Relaxed point defects in CaBiMgTaO6 (Pc)

Each is one defect in a periodic cell, named by the atoms that it adds and removes. Nearby atoms may have rearranged, and its site needn't be the most stable one. Unless it was free, the lattice is the bulk crystal's, which may come from another functional.

O in place of one Ta atom (Bi8Ca8Mg8O49Ta7, charge -7), loosely relaxed in r2SCAN:
80
Lattice="-10.9417 0 -0.0144 -5.4542 5.685 7.849 5.4542 5.685 -7.849" pbc="T T T"
O 1.561 5.458 -6.326
O -4.321 5.481 -6.186
O -1.247 5.602 -5.758
Ta 2.547 7.128 -5.743
O -6.868 5.906 -5.59
Bi -4.812 7.1 -4.752
Bi -1.195 7.349 -4.469
O -5.056 4.089 -3.871
O 0.488 4.136 -3.862
Ca -2.776 4.347 -3.929
Ca -8.143 4.644 -3.857
O 2.128 6.911 -3.929
O -3.016 6.514 -3.561
O -7.107 3.077 -2.437
O -7.144 8.784 -2.409
O -1.68 3.198 -2.254
O -6.664 5.848 -2.319
O -1.736 8.916 -2.326
O -0.993 5.964 -2.178
Ta -5.574 9.742 -2.103
Mg -2.784 1.46 -1.968
Ta 0.05 4.379 -1.955
Mg -8.265 7.143 -1.982
Ta 0.042 9.791 -2.008
Ta -5.642 4.315 -1.876
O -4.536 2.523 -1.718
O 0.902 2.53 -1.685
Mg -2.755 6.986 -1.748
O -9.333 5.369 -1.562
O -4.392 8.252 -1.492
O 0.995 8.261 -1.543
O -3.998 5.343 -1.428
Ca -0.145 1.023 -0.163
O -7.556 1.312 -0.233
Bi -2.94 9.734 -0.16
Ca -5.273 1.011 -0.1
O -5.804 10.058 -0.146
O -0.692 10.081 -0.102
O -2.392 1.564 0.015
Bi -2.758 3.88 0.013
O -6.018 4.387 -0.002
O -0.64 4.587 -0.016
Ca -10.817 6.79 -0.033
Ca -5.487 6.78 0.045
O -7.764 7.251 -0.01
O -2.145 7.306 0.118
Bi -8.058 10.694 0.44
Bi -8.336 3.381 0.706
O -10.481 2.647 1.245
O -4.521 2.485 1.528
O -3.786 5.483 1.507
O -4.358 8.184 1.571
O -9.308 5.466 1.671
O -9.943 8.153 1.678
Ta -8.216 7.168 1.813
Mg -11.159 9.844 1.886
Mg -11.102 4.34 1.981
Mg -5.347 4.371 1.993
Ta -2.743 7.125 1.965
Mg -5.409 9.846 1.961
O -8.413 1.886 2.179
O -6.52 6.206 2.246
O -1.982 3.191 2.261
O -7.191 8.765 2.327
O -12.168 5.968 2.42
O -7.041 3.723 2.471
O -1.774 8.736 2.488
O -10.359 3.954 3.895
O -3.379 6.866 3.887
O -8.671 7.071 3.887
O -4.895 4.23 4.009
Ca -13.61 4.599 3.954
Ca -8.196 4.792 4.021
Bi -10.915 7.5 4.006
Bi -5.594 7.393 4.07
O -12.015 5.755 5.361
O -6.576 5.956 5.486
Mg -13.745 7.144 5.8
O -9.317 5.37 6.124
O -14.928 5.422 6.304

O in place of one Ta atom (Bi8Ca8Mg8O49Ta7, charge +2, atomic moments summing to 0.9 μB), loosely relaxed in r2SCAN:
80
Lattice="-10.9417 0 -0.0144 -5.4542 5.685 7.849 5.4542 5.685 -7.849" pbc="T T T"
O -3.76 4.853 -6.549
O 1.73 5.381 -6.307
O -0.92 5.929 -5.54
O -6.632 5.965 -5.448
Ca -2.728 4.824 -4.351
Bi -0.158 7.376 -4.332
O 1.96 6.933 -3.982
O -5.057 4.131 -3.855
O 0.526 4.075 -3.885
Ca -8.143 4.595 -3.937
O -3.478 6.854 -3.781
Bi -5.487 7.281 -3.84
O -0.87 6.192 -2.564
O -1.755 3.384 -2.31
O -6.582 5.98 -2.332
O -7.199 3.211 -2.189
O -1.751 8.896 -2.245
O -7.314 8.979 -2.183
Ta -0.077 4.288 -2.061
Mg -2.822 1.468 -1.954
Ta -5.483 4.236 -1.965
Mg -8.329 7.123 -2.016
Mg -2.788 7.099 -1.958
Ta -0.176 9.898 -1.969
O 0.932 2.668 -1.61
O -4.578 8.377 -1.563
O -4.488 2.659 -1.453
O -9.341 5.418 -1.539
O -3.974 5.419 -1.422
O -9.87 8.447 -1.291
Bi -8.3 9.639 -0.295
Ca -10.861 1.017 -0.12
Bi -8.309 4.089 -0.123
Bi -2.799 4.051 -0.053
O -0.582 4.572 -0.089
O -2.223 1.524 0.004
O -6.146 4.553 -0.016
Ca -10.883 6.809 0.006
Ca -5.518 6.85 -0.049
O -2.272 7.175 0.047
Bi -2.883 9.681 -0.019
O -6.234 10.113 0.012
O -0.698 10.149 -0.025
Ca -5.6 1.108 0.103
O -7.845 7.491 0.104
O -8.03 1.571 0.196
O -9.768 2.387 1.433
O -8.568 1.662 1.467
O -4.404 2.431 1.647
O -9.209 5.357 1.56
O -3.79 5.363 1.614
O -4.439 8.127 1.641
Ta -2.672 1.407 1.85
Mg -5.485 4.302 1.936
Mg -11.031 4.352 1.938
Ta -2.783 7.078 1.912
O -10.021 7.97 1.857
Mg -11.018 9.835 1.917
Mg -5.455 9.895 1.974
Ta -8.252 7.127 2.068
O -1.686 3.053 2.244
O -12.118 5.978 2.383
O -6.647 5.96 2.386
O -1.751 8.694 2.411
O -7.149 8.653 2.482
O -6.913 3.063 2.599
Ca -8.22 4.439 3.818
Ca -2.708 4.512 3.835
Bi -11.036 7.378 3.839
Bi -5.526 7.389 3.837
O -3.346 6.823 3.869
O -10.581 4.217 3.963
O -8.794 6.807 3.956
O -4.927 3.828 4.08
O -6.455 5.94 5.508
O -12.081 5.992 5.652
Ta -10.98 4.359 5.822
Mg -13.787 7.138 5.767
O -14.818 5.38 6.312
O -9.451 5.424 6.398

O in place of one Ta atom (Bi8Ca8Mg8O49Ta7, charge +4, atomic moments summing to 0.9 μB), loosely relaxed in r2SCAN:
80
Lattice="-10.9417 0 -0.0144 -5.4542 5.685 7.849 5.4542 5.685 -7.849" pbc="T T T"
O -3.765 4.877 -6.577
O 1.726 5.36 -6.273
O -0.92 5.937 -5.53
O -6.609 5.963 -5.466
Ca -2.752 4.851 -4.439
Bi -0.075 7.338 -4.324
Ca -8.145 4.591 -3.969
O 2.007 6.937 -3.963
O -5.068 4.106 -3.877
O 0.53 4.058 -3.852
Bi -5.498 7.291 -3.855
O -3.504 6.818 -3.742
O -0.851 6.193 -2.538
O -1.703 3.28 -2.335
O -6.566 5.971 -2.338
O -1.759 8.895 -2.197
O -7.311 9.001 -2.193
O -7.277 3.26 -2.108
Ta -0.161 4.33 -2.079
Mg -2.813 1.447 -1.975
Ta -5.434 4.25 -2.018
Mg -8.278 7.153 -2.016
Mg -2.826 7.111 -1.938
Ta -0.187 9.917 -1.945
O -4.583 8.393 -1.563
O -4.513 2.649 -1.488
O -9.325 5.469 -1.544
O -9.874 2.828 -1.397
O -4.028 5.4 -1.361
O -9.838 8.474 -1.314
Bi -8.324 4.1 -0.337
Bi -8.289 9.654 -0.31
O -0.644 4.613 -0.119
Ca -5.513 6.845 -0.058
Ca -10.824 1.008 -0.031
O -2.23 1.48 -0.007
Bi -2.814 4.027 0.045
O -6.276 4.503 0.007
Ca 0.009 6.845 -0.035
O -2.323 7.175 0.049
Bi -2.891 9.676 -0.04
O -6.245 10.122 0.024
O -0.692 10.128 -0.021
Ca -5.596 1.115 0.068
O -7.821 7.499 0.079
O -7.961 1.994 0.304
O -9.112 5.173 1.371
O -8.523 1.884 1.618
O -9.818 2.415 1.583
O -3.805 5.33 1.624
O -4.421 2.412 1.664
O -4.467 8.096 1.676
Ta -2.664 1.356 1.825
O -9.997 7.894 1.812
Mg -11.017 4.309 1.89
Mg -5.518 4.278 1.934
Ta -2.784 7.081 1.923
Mg -11.018 9.802 1.903
Ta -8.205 7.116 2.013
Mg -5.444 9.89 1.974
O -1.706 3.052 2.18
O -6.63 5.944 2.391
O -12.113 5.954 2.355
O -1.748 8.673 2.403
O -7.173 8.636 2.463
O -6.922 3.018 2.708
Ca -2.722 4.48 3.792
Bi -11.013 7.289 3.808
Bi -5.521 7.364 3.798
O -10.6 4.261 3.95
Ca -8.249 4.427 3.881
O -8.803 6.734 3.89
O -3.345 6.805 3.881
O -4.98 3.774 4.06
O -6.444 5.939 5.489
O -12.064 6.022 5.672
Ta -10.986 4.369 5.815
Mg -13.772 7.111 5.763
O -14.813 5.412 6.339
O -9.438 5.417 6.372

O in place of one Ta atom (Bi8Ca8Mg8O49Ta7, charge -2, atomic moments summing to 0.9 μB), loosely relaxed in r2SCAN:
80
Lattice="-10.9417 0 -0.0144 -5.4542 5.685 7.849 5.4542 5.685 -7.849" pbc="T T T"
O -4.161 5.759 -6.599
O 1.656 5.439 -6.283
Mg -5.62 4.311 -5.926
O -3.911 6.993 -5.909
Ta 2.582 7.149 -5.755
O -1.204 5.768 -5.662
O -6.714 6.032 -5.472
Bi -0.933 7.31 -4.327
O 0.466 4.111 -3.879
Ca -8.2 4.637 -3.909
O -4.936 4.571 -3.906
Ca -2.581 4.57 -3.947
Bi -5.249 6.905 -3.851
O 2.159 6.978 -3.93
O -3.002 6.85 -3.687
O -7.033 3.176 -2.545
O -1.635 3.132 -2.312
O -6.614 5.959 -2.283
O -1.06 5.877 -2.223
O -1.737 8.922 -2.232
O -7.272 8.974 -2.178
Ta -5.486 9.87 -2.065
Mg -2.834 1.444 -1.972
Ta 0.052 4.313 -1.964
Mg -8.307 7.101 -1.966
Ta -0.027 9.842 -2.03
Ta -5.521 4.261 -1.93
O 0.955 2.512 -1.757
Mg -2.736 7.046 -1.768
O -4.485 2.643 -1.642
O -9.323 5.328 -1.551
O -4.512 8.259 -1.558
O -4.01 5.443 -1.454
O -9.924 8.342 -1.433
Ca -0.144 1.104 -0.276
O -7.598 1.729 -0.217
Bi -8.211 9.72 -0.176
O -6.004 10.121 -0.107
O -0.634 10.19 -0.05
O -2.374 1.599 0.036
O -6.102 4.426 -0.038
O -0.503 4.36 0.008
Ca -5.515 6.775 0.016
Bi -2.807 9.743 -0.042
Ca -5.467 1.053 0.066
Bi -2.725 3.876 0.052
Ca -10.828 6.741 0.056
O -2.151 7.284 0.101
O -7.794 7.359 0.054
Bi -8.176 3.635 0.393
O -10.029 2.454 1.267
O -4.378 8.211 1.546
O -4.466 2.536 1.572
O -9.312 5.424 1.608
O -3.802 5.463 1.569
O -9.885 8.254 1.698
Ta -2.81 7.141 1.932
Mg -11.046 4.257 2.011
Mg -5.461 4.321 1.996
Ta -8.221 7.154 1.964
Mg -5.475 9.903 1.951
O -1.867 3.192 2.224
O -7.24 3.31 2.305
O -6.641 6.03 2.291
O -12.076 6.011 2.375
O -7.151 8.708 2.413
O -1.742 8.78 2.399
O -10.465 3.975 3.922
Ca -2.738 4.595 3.927
O -8.792 6.899 3.889
O -3.294 6.91 3.861
Bi -11.085 7.386 3.862
O -5.03 4.176 3.975
Ca -8.187 4.646 3.961
Bi -5.558 7.416 4.068
O -11.985 5.907 5.338
O -6.568 5.937 5.504
Mg -13.69 7.147 5.796
O -14.816 5.359 6.192
O -9.374 5.352 6.215

O in place of one Ta atom (Bi8Ca8Mg8O49Ta7, charge -4, atomic moments summing to 0.9 μB), loosely relaxed in r2SCAN:
80
Lattice="-10.9417 0 -0.0144 -5.4542 5.685 7.849 5.4542 5.685 -7.849" pbc="T T T"
O 1.595 5.455 -6.323
O -4.166 5.488 -5.84
O -1.239 5.703 -5.66
Ta 2.539 7.13 -5.72
O -6.838 5.893 -5.483
Bi -0.861 7.352 -4.366
Bi -5.096 6.849 -4.307
O 0.483 4.117 -3.891
O -5.02 4.17 -3.851
Ca -8.16 4.619 -3.852
Ca -2.667 4.587 -3.933
O 2.1 6.917 -3.915
O -2.949 6.962 -3.798
O -6.591 5.886 -2.354
O -7.141 8.785 -2.393
O -7.115 3.151 -2.335
O -1.687 3.181 -2.265
O -1.073 5.882 -2.294
O -1.698 8.94 -2.216
Ta -5.587 9.778 -2.079
Ta -5.545 4.271 -1.957
Ta 0.044 4.306 -2.005
Mg -8.253 7.138 -1.961
Ta 0.081 9.812 -1.931
Mg -2.731 7.075 -1.832
O 0.925 2.516 -1.737
O -4.462 2.63 -1.605
O -9.344 5.321 -1.55
O -3.961 5.418 -1.539
O 0.997 8.245 -1.513
O -4.386 8.303 -1.473
Ca -0.186 1.097 -0.222
O -7.457 1.417 -0.185
Bi -2.878 9.743 -0.175
Ca -5.21 1.034 -0.082
O -5.889 10.112 -0.11
O -2.416 1.604 0.043
Bi -2.72 3.878 -0.021
O -0.539 4.416 -0.013
O -6.019 4.466 0.015
Ca -10.802 6.711 -0.015
Ca -5.469 6.801 -0.022
O -7.765 7.197 0.038
O -0.599 10.169 -0.034
O -2.141 7.236 0.094
Bi -8.084 3.734 0.374
Bi -8.05 10.807 0.474
O -9.411 2.056 1.011
O -10.64 2.408 1.642
O -4.547 2.473 1.633
O -9.251 5.324 1.574
O -3.795 5.455 1.569
O -4.362 8.179 1.562
O -9.971 8.067 1.723
Ta -2.777 7.117 1.923
Ta -8.19 7.182 1.872
Mg -11.104 9.854 1.91
Mg -11.059 4.327 2.04
Mg -5.422 4.339 2.031
Mg -5.414 9.868 1.95
O -1.952 3.172 2.27
O -7.184 3.342 2.314
O -6.615 6.047 2.337
O -12.088 5.984 2.4
O -7.196 8.745 2.372
O -12.672 8.698 2.484
O -10.385 3.991 3.931
Ca -13.647 4.578 3.946
O -8.769 6.91 3.866
O -3.328 6.859 3.885
Bi -10.987 7.377 3.855
O -4.991 4.216 4.026
Ca -8.166 4.658 3.991
Bi -5.542 7.323 4.068
O -12.014 5.801 5.348
O -6.562 5.974 5.519
Mg -13.682 7.133 5.81
Mg -8.261 7.132 5.842
O -9.317 5.375 6.18
O -14.879 5.44 6.31

O in place of one Ta atom (Bi8Ca8Mg8O49Ta7, charge -6, atomic moments summing to 0.9 μB), loosely relaxed in r2SCAN:
80
Lattice="-10.9417 0 -0.0144 -5.4542 5.685 7.849 5.4542 5.685 -7.849" pbc="T T T"
O 1.561 5.447 -6.315
O -4.282 5.605 -6.183
O -1.301 5.541 -5.654
Ta 2.546 7.121 -5.74
O -6.842 5.941 -5.562
Bi -4.809 7.182 -4.736
Bi -1.075 7.224 -4.352
O -5.045 4.108 -3.881
O 0.518 4.101 -3.865
Ca -2.752 4.345 -3.917
Ca -8.138 4.648 -3.867
O 2.103 6.914 -3.933
O -3.013 6.553 -3.603
O -7.105 3.075 -2.437
O -7.16 8.795 -2.403
O -1.651 3.164 -2.269
O -6.662 5.848 -2.328
O -0.996 5.943 -2.287
O -1.73 8.896 -2.3
Ta -5.588 9.749 -2.085
Mg -2.786 1.462 -1.961
Ta 0.066 4.327 -1.974
Mg -8.264 7.133 -1.979
Ta 0.038 9.798 -1.997
Ta -5.635 4.324 -1.901
Mg -2.777 6.992 -1.761
O -4.531 2.529 -1.733
O 0.957 2.56 -1.61
O -9.358 5.361 -1.539
O -4.411 8.264 -1.488
O 0.994 8.26 -1.547
O -3.991 5.347 -1.439
Ca -0.151 1.048 -0.156
O -7.577 1.296 -0.215
Ca -5.273 1.035 -0.107
O -0.673 4.592 -0.052
Bi -2.917 9.732 -0.145
O -5.838 10.092 -0.132
O -0.667 10.1 -0.081
O -2.408 1.559 0.029
Bi -2.779 3.892 0.03
O -6.023 4.36 -0.017
Ca -10.829 6.786 -0.044
Ca -5.475 6.752 0.045
O -7.737 7.249 0.002
O -2.162 7.284 0.102
Bi -8.072 10.662 0.407
Bi -8.373 3.439 0.543
O -10.402 2.681 1.253
O -3.793 5.457 1.52
O -4.545 2.472 1.559
O -9.336 5.473 1.594
O -4.371 8.169 1.566
O -9.904 8.196 1.66
Ta -8.244 7.154 1.81
Mg -11.121 9.899 1.912
Mg -5.376 4.316 1.982
Mg -11.105 4.362 1.966
Ta -2.742 7.127 1.964
Mg -5.414 9.83 1.965
O -8.25 2.056 2.208
O -1.972 3.188 2.249
O -6.542 6.113 2.277
O -7.174 3.755 2.442
O -12.158 5.982 2.41
O -7.14 8.676 2.387
O -1.764 8.747 2.455
O -10.382 3.985 3.899
Ca -13.631 4.593 3.939
O -3.373 6.864 3.876
O -8.701 7.023 3.883
O -4.943 4.226 3.999
Bi -5.63 7.343 3.996
Bi -10.932 7.49 4.017
Ca -8.225 4.775 4.091
O -12.017 5.779 5.357
O -6.579 5.953 5.497
Mg -13.733 7.122 5.787
O -9.327 5.369 6.155
O -14.914 5.412 6.302

O in place of one Bi atom (Bi7Ca8Mg8O49Ta8, charge -1), loosely relaxed in r2SCAN:
80
Lattice="-10.9417 0 -0.0144 -5.4542 5.685 7.849 5.4542 5.685 -7.849" pbc="T T T"
O 1.726 5.397 -6.236
O -3.901 5.468 -6.227
O -1.133 5.999 -5.625
O -6.69 5.949 -5.145
Ca 2.646 4.505 -3.957
O 1.974 6.949 -3.974
O -2.94 7.022 -3.993
Bi -0.376 7.31 -3.997
O -4.939 3.99 -3.89
O 0.362 4.149 -3.895
Ca -2.711 4.612 -3.928
O -6.091 6.562 -3.943
O -6.68 5.905 -2.754
O -7.138 3.183 -2.344
O -1.092 5.953 -2.33
O -1.712 3.206 -2.25
O -1.706 8.922 -2.25
O -7.269 8.961 -2.205
Mg -8.323 7.144 -2.054
Ta -5.502 9.821 -2.078
Mg -8.245 1.436 -1.973
Ta -5.446 4.135 -2.043
Ta -0.033 4.251 -1.99
Mg -2.85 7.127 -1.975
Mg -2.778 1.408 -1.935
O 0.994 2.629 -1.62
O -9.394 5.393 -1.599
O -3.958 5.397 -1.632
O -4.48 2.574 -1.524
O -4.455 8.322 -1.513
O 0.992 8.364 -1.485
O -6.092 4.589 -0.167
Bi -8.221 9.679 -0.165
Ca 0.027 1.138 -0.078
Bi -2.833 9.773 -0.061
O -6.025 10.106 -0.058
Ca -5.528 1.019 -0.022
O -7.765 1.554 0.026
Bi -8.265 3.96 0.04
Bi -2.765 4.021 0.001
O -0.589 4.474 -0.031
Ca -10.914 6.77 -0.038
Ca -5.399 6.803 0.009
O -2.289 7.203 0.042
O -7.719 7.262 -0.002
O -0.622 10.24 0.012
O -2.263 1.506 0.124
O -9.868 2.576 1.463
O -9.274 5.427 1.544
O -3.833 5.425 1.535
O -4.483 2.499 1.565
O -9.896 8.142 1.597
O -4.423 8.175 1.67
Ta -8.4 1.426 1.938
Mg -5.532 4.28 1.932
Ta -8.257 7.136 1.897
Ta -2.772 7.135 1.916
Mg -5.528 9.935 1.939
Ta -2.899 1.535 2.018
Mg -11.007 4.175 1.987
Mg -10.945 9.892 1.991
O -7.247 3.164 2.19
O -1.878 3.168 2.245
O -12.135 5.952 2.35
O -6.613 6.005 2.326
O -7.221 8.742 2.373
O -1.72 8.719 2.376
O -10.491 4.241 3.944
Ca -8.179 4.546 3.855
Ca -13.661 4.6 3.907
O -8.754 6.856 3.869
O -3.334 6.886 3.879
Bi -11.01 7.198 3.881
Bi -5.566 7.335 3.874
O -5.039 4.181 3.98
O -12.011 5.942 5.504
O -6.531 5.983 5.515
Ta -5.503 4.261 5.86
O -14.845 5.41 6.274
O -9.381 5.376 6.285

O in place of one Bi atom (Bi7Ca8Mg8O49Ta8, charge -3), loosely relaxed in r2SCAN:
80
Lattice="-10.9417 0 -0.0144 -5.4542 5.685 7.849 5.4542 5.685 -7.849" pbc="T T T"
O -3.922 5.505 -6.287
O 1.541 5.476 -6.333
Mg -0.09 4.271 -5.888
Ta -2.94 7.115 -5.837
Ta 2.723 7.13 -5.834
O -1.2 6.002 -5.551
O -6.89 5.565 -5.481
O -6.283 6.9 -5.373
O 2.086 6.883 -3.96
O -3.124 7.012 -3.972
Bi -0.192 7.318 -4.01
O -4.95 4.049 -3.895
O 0.423 4.149 -3.871
Ca -2.718 4.625 -3.855
Ca -8.222 4.53 -3.82
O -7.091 3.077 -2.39
O -1.111 5.94 -2.386
O -1.66 3.148 -2.323
O -6.724 5.779 -2.305
O -1.675 8.874 -2.321
O -7.256 8.928 -2.193
Ta -5.502 9.808 -2.056
Ta -0.056 4.249 -1.957
Ta -5.526 4.364 -2.034
Mg -8.239 7.08 -1.992
Mg -2.828 7.143 -1.966
Ta -0.059 9.927 -1.984
Mg -8.255 1.42 -1.938
Mg -2.772 1.425 -1.935
O -4.543 2.499 -1.688
O 1.008 2.64 -1.557
O -3.93 5.419 -1.63
O -9.46 5.405 -1.549
O 1.006 8.323 -1.527
O -4.433 8.337 -1.424
Bi -8.222 9.663 -0.153
Ca -10.901 1.123 0.008
Ca -5.474 1.084 0.006
O -7.736 1.603 0.048
O -5.926 4.389 -0.045
O -0.661 4.49 -0.037
Ca -10.9 6.767 -0.026
O -7.709 7.278 0.048
Bi -2.885 9.782 0.027
O -6.052 10.135 -0.04
O -0.589 10.17 -0.049
O -2.272 1.495 0.082
Bi -8.227 3.911 0.09
Bi -2.855 3.994 0.149
Ca -5.417 6.771 0.054
O -2.253 7.248 0.059
O -9.779 2.688 1.414
O -3.869 5.48 1.526
O -4.414 2.475 1.638
O -9.292 5.445 1.562
O -9.867 8.179 1.559
O -4.421 8.198 1.661
Ta -8.28 7.133 1.941
Mg -11.028 4.228 1.997
Mg -5.5 4.247 1.974
Ta -2.713 7.14 1.952
Mg -10.934 9.845 1.961
O -1.994 3.345 2.153
O -7.228 3.146 2.268
O -6.617 5.998 2.323
O -12.154 5.983 2.372
O -7.222 8.753 2.411
O -1.747 8.751 2.39
Ca -8.196 4.55 3.898
Ca -13.637 4.62 3.939
O -8.732 6.868 3.888
O -3.341 6.893 3.896
Bi -5.574 7.38 3.861
O -4.989 4.137 3.974
O -10.506 4.158 3.963
Bi -10.982 7.393 4.168
O -12.022 5.903 5.531
O -6.533 5.944 5.477
O -9.368 5.345 6.266
O -14.832 5.392 6.267

O in place of one Bi atom (Bi7Ca8Mg8O49Ta8, charge -5), loosely relaxed in r2SCAN:
80
Lattice="-10.9417 0 -0.0144 -5.4542 5.685 7.849 5.4542 5.685 -7.849" pbc="T T T"
O 1.554 5.438 -6.335
O -4.018 5.546 -6.222
Ta 2.732 7.033 -5.891
Ta -2.967 7.093 -5.835
O -6.789 5.882 -5.563
O -1.227 5.941 -5.625
Bi -0.161 7.369 -4.22
O -3.102 6.948 -3.967
O 2.116 6.938 -3.974
O -5.032 4.096 -3.907
O 0.506 4.165 -3.896
Ca -8.122 4.604 -3.899
Ca -2.758 4.577 -3.902
O -1.145 5.871 -2.357
O -7.201 3.12 -2.299
O -1.655 3.155 -2.341
O -6.715 5.78 -2.265
O -1.739 8.906 -2.237
Ta -5.549 4.269 -2.07
Ta -0.049 4.287 -2.019
Mg -8.232 7.098 -1.989
Mg -2.802 7.09 -1.992
O -7.466 9.01 -2.028
Mg -2.781 1.428 -1.949
Ta -0.034 9.841 -1.889
O -4.539 2.518 -1.652
O 0.974 2.603 -1.588
O -3.965 5.386 -1.627
O -9.438 5.401 -1.536
O -4.397 8.33 -1.497
O 0.943 8.25 -1.469
Ca -5.477 0.998 -0.071
Bi -8.09 9.7 -0.094
Bi -2.989 9.716 -0.139
O -5.964 10.056 -0.115
Ca -10.911 1.082 -0.032
O -7.768 1.54 0.033
O -2.298 1.526 0.018
Bi -8.232 3.872 -0.04
Bi -2.779 3.975 0.043
O -6.005 4.39 -0.033
O -0.62 4.431 -0.041
Ca -5.396 6.713 -0.044
O -7.646 7.345 0.039
O -0.633 10.16 -0.033
Ca -10.901 6.678 0.056
O -2.265 7.147 0.061
O -9.83 2.63 1.458
O -3.834 5.384 1.532
O -9.201 5.498 1.476
O -4.426 8.134 1.615
O -9.891 8.152 1.615
O -4.577 2.365 1.693
Mg -5.506 4.235 1.919
Ta -2.759 7.116 1.947
Ta -8.252 7.163 1.911
Mg -5.513 9.918 1.934
O -2.014 3.188 2.042
Mg -11.029 9.915 1.979
O -7.216 3.099 2.315
Mg -11.013 4.053 2.251
O -6.573 5.996 2.335
O -7.176 8.804 2.342
O -12.155 5.913 2.367
O -1.777 8.706 2.402
Ca -2.739 4.45 3.89
Ca -7.948 4.666 3.907
O -10.156 4.964 3.929
O -3.386 6.786 3.875
O -8.554 7.037 3.868
Bi -5.6 7.34 3.918
O -11.408 3.003 4.021
O -5.055 4.047 3.992
Bi -10.899 7.039 4.017
Ta -10.996 4.006 5.513
O -12.106 5.82 5.464
O -6.522 5.932 5.468
Mg -13.737 7.059 5.863
O -14.903 5.382 6.292
O -9.356 5.371 6.28

O in place of one Bi atom (Bi7Ca8Mg8O49Ta8, charge -2, atomic moments summing to 0.9 μB), loosely relaxed in r2SCAN:
80
Lattice="-10.9417 0 -0.0144 -5.4542 5.685 7.849 5.4542 5.685 -7.849" pbc="T T T"
O 1.628 5.437 -6.31
O -3.889 5.467 -6.256
O -6.713 5.914 -5.576
O -1.152 5.991 -5.593
O -6.287 6.502 -4.004
O 1.977 6.886 -3.975
O -3 7.013 -3.992
Bi -0.313 7.303 -4.012
O -4.971 4.023 -3.892
O 0.444 4.136 -3.887
Ca -8.189 4.565 -3.945
Ca -2.725 4.62 -3.91
O -7.121 3.144 -2.367
O -6.673 5.892 -2.41
O -1.087 5.941 -2.367
O -1.695 3.199 -2.287
O -1.7 8.908 -2.29
O -7.269 8.96 -2.208
Ta -5.505 9.823 -2.079
Mg -8.245 1.43 -1.958
Mg -2.792 1.425 -1.95
Ta -5.471 4.207 -2.035
Ta -0.016 4.244 -1.989
Mg -8.283 7.12 -2.029
Mg -2.838 7.134 -1.979
O 0.988 2.609 -1.597
O -9.424 5.401 -1.558
O -3.93 5.395 -1.631
O -4.486 2.598 -1.544
O -4.44 8.339 -1.483
O 0.995 8.341 -1.516
Bi -8.223 9.686 -0.158
O -6.043 4.52 -0.099
O -6.042 10.124 -0.058
Ca -5.476 1.046 0.013
Ca -0.002 1.109 -0.033
O -7.739 1.566 0.037
Bi -2.786 3.969 0.009
O -0.603 4.464 -0.037
Ca -10.901 6.76 -0.034
Ca -5.43 6.787 -0.022
O -2.264 7.216 0.038
O -7.729 7.282 0.03
Bi -2.865 9.791 -0.035
O -0.611 10.196 -0.036
O -2.29 1.569 0.083
Bi -8.239 3.941 0.068
O -9.86 2.585 1.451
O -3.83 5.436 1.541
O -4.44 2.493 1.597
O -9.274 5.431 1.555
O -9.901 8.159 1.598
O -4.421 8.181 1.63
Mg -5.512 4.268 1.942
Ta -8.266 7.149 1.926
Ta -2.775 7.13 1.904
Mg -5.523 9.941 1.95
Ta -8.4 1.426 1.958
Ta -2.805 1.5 2.039
Mg -11.002 4.19 1.987
Mg -10.962 9.917 1.964
O -7.254 3.166 2.203
O -1.874 3.188 2.24
O -6.626 6.007 2.34
O -12.131 5.968 2.356
O -1.727 8.722 2.39
O -7.218 8.751 2.396
O -10.488 4.203 3.946
Ca -13.654 4.619 3.91
Ca -8.181 4.56 3.865
O -8.78 6.873 3.879
O -3.334 6.89 3.879
Bi -11.051 7.275 3.917
Bi -5.563 7.338 3.887
O -5.019 4.18 3.968
O -12.018 5.928 5.486
O -6.541 5.972 5.498
Ta -5.507 4.242 5.854
O -14.844 5.403 6.266
O -9.383 5.378 6.278

O in place of one Bi atom (Bi7Ca8Mg8O49Ta8, charge -4, atomic moments summing to 0.9 μB), loosely relaxed in r2SCAN:
80
Lattice="-10.9417 0 -0.0144 -5.4542 5.685 7.849 5.4542 5.685 -7.849" pbc="T T T"
O 1.573 5.416 -6.305
O -3.984 5.523 -6.24
Ta 2.745 7.031 -5.893
Ta -2.968 7.096 -5.832
O -6.762 5.893 -5.567
O -1.23 5.938 -5.612
Bi -0.141 7.36 -4.227
O 2.139 6.943 -3.975
O -3.135 6.963 -3.969
O -5.021 4.043 -3.911
O 0.486 4.148 -3.9
Ca -8.14 4.593 -3.915
Ca -2.752 4.587 -3.911
O -1.657 3.134 -2.351
O -1.159 5.864 -2.357
O -7.193 3.112 -2.328
O -6.71 5.783 -2.295
O -1.724 8.893 -2.227
Ta -5.517 9.8 -2.167
Ta -5.553 4.286 -2.066
Ta -0.062 4.285 -2.027
Mg -8.239 7.074 -1.986
Mg -2.811 7.098 -1.993
O -7.38 8.954 -2.03
Mg -2.79 1.407 -1.948
Ta -0.03 9.846 -1.915
O -4.555 2.497 -1.684
O 0.979 2.609 -1.575
O -9.449 5.396 -1.554
O -3.97 5.39 -1.638
O -4.421 8.347 -1.495
O 0.98 8.269 -1.475
Bi -8.245 3.854 -0.065
O -5.993 4.372 -0.051
Bi -8.152 9.65 -0.104
Bi -2.927 9.71 -0.07
O -6.004 10.086 -0.091
Ca -5.494 1.037 -0.038
Ca -10.912 1.081 -0.03
O -2.303 1.507 0.013
O -7.775 1.568 0.03
Bi -2.792 3.957 0.04
O -0.634 4.441 -0.036
Ca -10.913 6.709 0.02
Ca -5.404 6.718 -0.033
O -7.675 7.284 0.045
O -0.617 10.152 -0.032
O -2.273 7.169 0.06
O -9.83 2.63 1.453
O -3.833 5.386 1.519
O -9.271 5.467 1.494
O -9.893 8.145 1.613
O -4.422 8.138 1.614
O -4.567 2.359 1.694
Mg -5.498 4.227 1.911
Ta -8.275 7.12 1.91
Mg -5.528 9.911 1.939
O -2.006 3.179 2.026
Ta -2.756 7.1 1.953
Mg -11.013 9.918 1.979
Mg -11.001 4.165 2.059
O -7.192 3.074 2.31
O -6.596 5.972 2.338
O -12.148 5.921 2.37
O -1.768 8.705 2.395
O -7.199 8.76 2.353
O -11.405 3.31 3.948
Ca -13.633 4.46 3.881
Ca -7.912 4.609 3.888
O -3.381 6.785 3.875
O -8.623 6.956 3.878
Bi -5.599 7.337 3.908
O -5.048 4.05 3.984
O -10.124 4.864 4.008
Bi -10.921 7.15 4.049
O -12.088 5.86 5.507
O -6.523 5.919 5.468
Mg -13.741 7.061 5.867
O -14.877 5.364 6.291
O -9.396 5.379 6.36
